Relaxed crystal structures

Cs3CdIn8 (I-4m2), relaxed in r2SCAN+rVV10:
{"group": "I-4m2", "cell": {"a": 6.909, "c": 17.267}, "sites": [["Cs", "2a", 0, 0, 0], ["Cs", "4f", 0, 0.5, 0.1276], ["Cd", "2b", 0, 0, 0.5], ["In", "8i", 0.2093, 0, 0.218], ["In", "8i", 0.2934, 0, 0.3906]]}

CsAu3Cd4 (P4/mmm), relaxed in r2SCAN+rVV10:
{"group": "P4/mmm", "cell": {"a": 4.666, "c": 9.249}, "sites": [["Cs", "1a", 0, 0, 0], ["Au", "1b", 0, 0, 0.5], ["Au", "2h", 0.5, 0.5, 0.1523], ["Cd", "4i", 0, 0.5, 0.3314]]}

CsIn3Bi (P4/nmm), relaxed in r2SCAN+rVV10:
{"group": "P4/nmm", "origin": 2, "cell": {"a": 4.923, "c": 14.027}, "sites": [["Cs", "2c", 0.25, 0.25, 0.9021], ["Bi", "2c", 0.25, 0.25, 0.2004], ["In", "4f", 0.75, 0.25, 0.3419], ["In", "2c", 0.25, 0.25, 0.514]]}

CsIn2Bi2 (I4/mmm), relaxed in r2SCAN+rVV10:
{"group": "I4/mmm", "cell": {"a": 5.036, "c": 14.981}, "sites": [["Cs", "2a", 0, 0, 0], ["In", "4d", 0, 0.5, 0.25], ["Bi", "4e", 0, 0, 0.3657]]}

CsIn2As2 (I4/mmm), relaxed in PBE:
{"group": "I4/mmm", "cell": {"a": 4.797, "c": 14.803}, "sites": [["Cs", "2a", 0, 0, 0], ["In", "4d", 0, 0.5, 0.25], ["As", "4e", 0, 0, 0.3514]]}

CsIn2As2 (I4/mmm), relaxed in r2SCAN+rVV10:
{"group": "I4/mmm", "cell": {"a": 4.729, "c": 14.19}, "sites": [["Cs", "2a", 0, 0, 0], ["In", "4d", 0, 0.5, 0.25], ["As", "4e", 0, 0, 0.3537]]}

CsIn4Bi3 (P4/mmm), relaxed in r2SCAN+rVV10:
{"group": "P4/mmm", "cell": {"a": 4.905, "c": 11.61}, "sites": [["Cs", "1a", 0, 0, 0], ["Bi", "1b", 0, 0, 0.5], ["Bi", "2h", 0.5, 0.5, 0.1522], ["In", "4i", 0, 0.5, 0.3183]]}

CsInAs (P4/nmm), relaxed in r2SCAN+rVV10:
{"group": "P4/nmm", "origin": 2, "cell": {"a": 5.088, "c": 7.942}, "sites": [["Cs", "2c", 0.25, 0.25, 0.8533], ["As", "2c", 0.25, 0.25, 0.3348], ["In", "2b", 0.75, 0.25, 0.5]]}

CsInSb (P4/nmm), relaxed in r2SCAN+rVV10:
{"group": "P4/nmm", "origin": 2, "cell": {"a": 5.364, "c": 8.255}, "sites": [["Cs", "2c", 0.25, 0.25, 0.8405], ["Sb", "2c", 0.25, 0.25, 0.3271], ["In", "2b", 0.75, 0.25, 0.5]]}

Cs3In4Sb4 (I4/mmm), relaxed in r2SCAN+rVV10:
{"group": "I4/mmm", "cell": {"a": 5.182, "c": 31.333}, "sites": [["Cs", "2a", 0, 0, 0], ["Cs", "4e", 0, 0, 0.2931], ["In", "8g", 0, 0.5, 0.1137], ["Sb", "4e", 0, 0, 0.4332], ["Sb", "4e", 0, 0, 0.1636]]}

Cs3In4Bi4 (I4/mmm), relaxed in r2SCAN+rVV10:
{"group": "I4/mmm", "cell": {"a": 5.279, "c": 31.487}, "sites": [["Cs", "2a", 0, 0, 0], ["Cs", "4e", 0, 0, 0.2951], ["In", "8g", 0, 0.5, 0.1118], ["Bi", "4e", 0, 0, 0.4382], ["Bi", "4e", 0, 0, 0.1641]]}

Cs3In4Bi4 (I4/mmm), relaxed in PBE:
{"group": "I4/mmm", "cell": {"a": 5.369, "c": 32.322}, "sites": [["Cs", "2a", 0, 0, 0], ["Cs", "4e", 0, 0, 0.2969], ["In", "8g", 0, 0.5, 0.1108], ["Bi", "4e", 0, 0, 0.4393], ["Bi", "4e", 0, 0, 0.1629]]}
